Relaxed crystal structures

VMo3O6 (Pc), relaxed in r2SCAN+U:
{"group": "Pc", "cell": {"a": 5.713, "b": 5.231, "c": 7.802, "beta": 97.32}, "sites": [["V", "2a", 0.31, 0.0006, 0.345], ["Mo", "2a", 0.8162, 0.498, 0.8371], ["Mo", "2a", 0.6982, 0.002, 0.1491], ["Mo", "2a", 0.2035, 0.4961, 0.6457], ["O", "2a", 0.5041, 0.301, 0.2543], ["O", "2a", 0.6481, 0.8452, 0.3965], ["O", "2a", 0.3486, 0.86, 0.0892], ["O", "2a", 0.0214, 0.8124, 0.7505], ["O", "2a", 0.168, 0.3303, 0.8953], ["O", "2a", 0.8507, 0.3458, 0.5847]]}

VW3O6 (Pc), relaxed in r2SCAN+U:
{"group": "Pc", "cell": {"a": 5.882, "b": 5.053, "c": 7.79, "beta": 99.33}, "sites": [["V", "2a", 0.31, 0.0039, 0.345], ["W", "2a", 0.8137, 0.4942, 0.8444], ["W", "2a", 0.6825, 0.007, 0.1773], ["W", "2a", 0.1825, 0.4918, 0.6548], ["O", "2a", 0.4915, 0.3215, 0.2623], ["O", "2a", 0.642, 0.8426, 0.4246], ["O", "2a", 0.3507, 0.8563, 0.0963], ["O", "2a", 0.0076, 0.8184, 0.7552], ["O", "2a", 0.1569, 0.3294, 0.9058], ["O", "2a", 0.8375, 0.3291, 0.5902]]}

Fe3VO6 (P-1), relaxed in r2SCAN+U:
{"group": "P-1", "cell": {"a": 6.157, "b": 5.963, "c": 6.431, "alpha": 103.58, "beta": 103.56, "gamma": 91.02}, "sites": [["Fe", "2i", 0.0409, 0.7921, 0.1813], ["Fe", "2i", 0.5418, 0.7905, 0.1804], ["V", "2i", 0.1769, 0.681, 0.6809], ["Fe", "2i", 0.6762, 0.6882, 0.6799], ["O", "2i", 0.0805, 0.1045, 0.322], ["O", "2i", 0.5844, 0.1097, 0.3237], ["O", "2i", 0.0859, 0.5609, 0.3485], ["O", "2i", 0.5863, 0.5664, 0.3489], ["O", "2i", 0.2534, 0.2578, 0.9923], ["O", "2i", 0.7533, 0.2603, 0.9956]]}

VMo3O6 (Pc), relaxed in r2SCAN:
{"group": "Pc", "cell": {"a": 5.955, "b": 4.794, "c": 7.707, "beta": 106.11}, "sites": [["V", "2a", 0.31, 0.0053, 0.345], ["Mo", "2a", 0.81, 0.4936, 0.8482], ["Mo", "2a", 0.6681, 0.003, 0.1869], ["Mo", "2a", 0.1522, 0.4976, 0.6458], ["O", "2a", 0.4776, 0.3305, 0.2591], ["O", "2a", 0.6448, 0.8425, 0.4349], ["O", "2a", 0.3277, 0.8469, 0.095], ["O", "2a", -0.0062, 0.8209, 0.7576], ["O", "2a", 0.1554, 0.3331, 0.9027], ["O", "2a", 0.8141, 0.3325, 0.5926]]}

VMo3O6 (R-3), relaxed in r2SCAN+U:
{"group": "R-3", "cell": {"a": 5.18, "c": 29.765}, "sites": [["V", "6c", 0, 0, 0.3259], ["Mo", "6c", 0, 0, 0.4201], ["Mo", "6c", 0, 0, 0.0748], ["Mo", "6c", 0, 0, 0.172], ["O", "18f", 0.6897, 0.0011, 0.1237], ["O", "18f", 0.3036, -0.0098, 0.3719]]}

VMo3O6 (R32), relaxed in r2SCAN+U:
{"group": "R32", "cell": {"a": 5.23, "c": 29.252}, "sites": [["V", "6c", 0, 0, 0.0482], ["Mo", "6c", 0, 0, 0.2042], ["Mo", "6c", 0, 0, 0.2993], ["Mo", "6c", 0, 0, 0.4514], ["O", "9d", 0.7077, 0, 0], ["O", "9e", 0.6875, 0, 0.5], ["O", "18f", 0.3234, 0.0094, 0.252]]}
